Relaxed structures: Zn0.25Mg0.75S/ZnS0.4375Se0.5625 on Zn0.6875Cd0.3125S(001)

Each layer is strained to the substrate's lattice, and an alloy is one quasirandom cell.

Bulk ZnS0.4375Se0.5625, strained in its (001) plane (7 S, 9 Se and 16 Zn atoms), relaxed in r2SCAN+rVV10:
32
Lattice="7.8135 0 0 0 7.8135 0 0 0 11.0452" pbc="T T T"
Zn 0.063 0.001 0.616
Zn 3.9 3.839 0.636
Zn 0.011 3.907 0.559
Zn 3.841 0.063 0.682
S 1.931 0.022 2.029
Se 5.879 0.022 2.033
Se 1.931 3.89 2.038
Se 5.885 3.884 2.037
Zn 1.888 1.894 3.43
Zn 1.95 5.926 3.367
Zn 5.862 5.863 3.449
Zn 5.932 1.95 3.524
Se 3.878 1.948 4.846
S 0.036 1.945 4.853
Se 0.029 5.867 4.856
Se 3.877 5.867 4.851
Zn 0.062 0.066 6.235
Zn 0.069 3.839 6.224
Zn 3.84 0.004 6.298
Zn 3.832 3.904 6.292
S 1.931 0.022 7.635
Se 5.877 0.023 7.624
S 1.929 3.885 7.636
Se 5.878 3.883 7.626
Zn 1.891 5.861 8.907
Zn 1.95 1.953 8.98
Zn 5.93 5.866 9.022
Zn 5.86 1.946 9.101
S 0.032 1.941 10.337
S 3.874 1.94 10.336
S 0.036 5.873 10.333
Se 3.879 5.869 10.334

A superlattice of the two layers (17 Mg, 33 S, 15 Se and 31 Zn atoms), relaxed in r2SCAN:
96
Lattice="7.8135 0 0 0 7.8135 0 0 0 33.5272" pbc="T T T"
Mg 0.032 3.841 0.735
Zn 0.032 0.031 0.755
Mg 3.891 0.003 0.796
Mg 3.876 3.907 0.781
S 5.931 0.005 2.105
S 5.874 3.908 2.132
S 1.894 0.007 2.207
S 1.941 3.904 2.248
Mg 5.877 1.952 3.537
Zn 1.936 5.867 3.549
Mg 5.887 5.868 3.545
Zn 1.944 1.949 3.553
S 0.052 1.956 4.925
S 3.861 1.95 4.9
S 0.061 5.861 4.947
S 3.854 5.866 4.908
Mg 0.037 0.014 6.365
Mg 3.873 0.01 6.352
Mg 0.033 3.896 6.371
Mg 3.871 3.899 6.357
S 5.86 7.811 7.749
S 1.957 0.054 7.84
S 5.861 3.909 7.767
S 1.95 3.86 7.855
Zn 1.949 1.948 9.221
Mg 5.874 1.942 9.199
Mg 1.947 5.873 9.225
Mg 5.872 5.871 9.208
S 0.06 1.906 10.619
S 3.858 1.96 10.569
S 3.908 5.856 10.622
S 0.006 5.904 10.668
Zn 0.038 0.008 12.017
Mg 3.874 0.013 12.014
Mg 0.027 3.896 12.043
Mg 3.879 3.896 12.034
S 5.912 0.013 13.334
S 5.857 3.9 13.418
S 1.902 0.003 13.455
S 1.955 3.907 13.516
Zn 1.941 1.942 14.803
Mg 5.874 1.929 14.805
Zn 1.95 5.875 14.808
Mg 5.86 5.89 14.792
S 0.061 1.936 16.178
S 3.847 1.923 16.157
S 0.053 5.88 16.169
S 3.848 5.889 16.171
Zn 0.023 3.911 17.435
Zn 3.885 3.894 17.43
Zn 3.827 0.011 17.518
Zn 0.075 7.811 17.5
S 1.943 0.012 18.897
Se 5.865 0.012 18.875
Se 1.951 3.898 18.892
Se 5.862 3.895 18.864
Zn 1.952 5.921 20.234
Zn 1.899 1.896 20.282
Zn 5.858 5.859 20.3
Zn 5.916 1.954 20.352
S 0.026 1.947 21.686
Se 3.881 1.945 21.703
Se 0.023 5.866 21.709
Se 3.879 5.869 21.713
Zn 0.058 0.07 23.081
Zn 0.062 3.835 23.073
Zn 3.833 3.903 23.144
Zn 3.843 0.004 23.163
S 1.927 0.021 24.491
Se 5.88 0.025 24.489
S 1.927 3.885 24.488
Se 5.875 3.883 24.485
Zn 1.95 1.955 25.836
Zn 1.891 5.858 25.767
Zn 5.924 5.864 25.888
Zn 5.857 1.95 25.966
S 0.033 1.945 27.196
S 3.869 1.944 27.205
S 0.035 5.868 27.195
Se 3.873 5.866 27.208
Zn 0.062 0.001 28.516
Zn 0.012 3.906 28.476
Zn 3.837 0.065 28.6
Zn 3.896 3.837 28.567
S 1.922 0.025 29.938
Se 5.884 0.025 29.93
Se 1.918 3.886 29.973
Se 5.895 3.878 29.961
Zn 1.941 5.938 31.287
Zn 1.859 1.879 31.364
Zn 5.958 1.933 31.444
Zn 5.876 5.873 31.351
Se 3.883 1.946 32.734
Se 3.886 5.872 32.733
S 0.029 1.876 32.825
Se 0.027 5.913 32.796
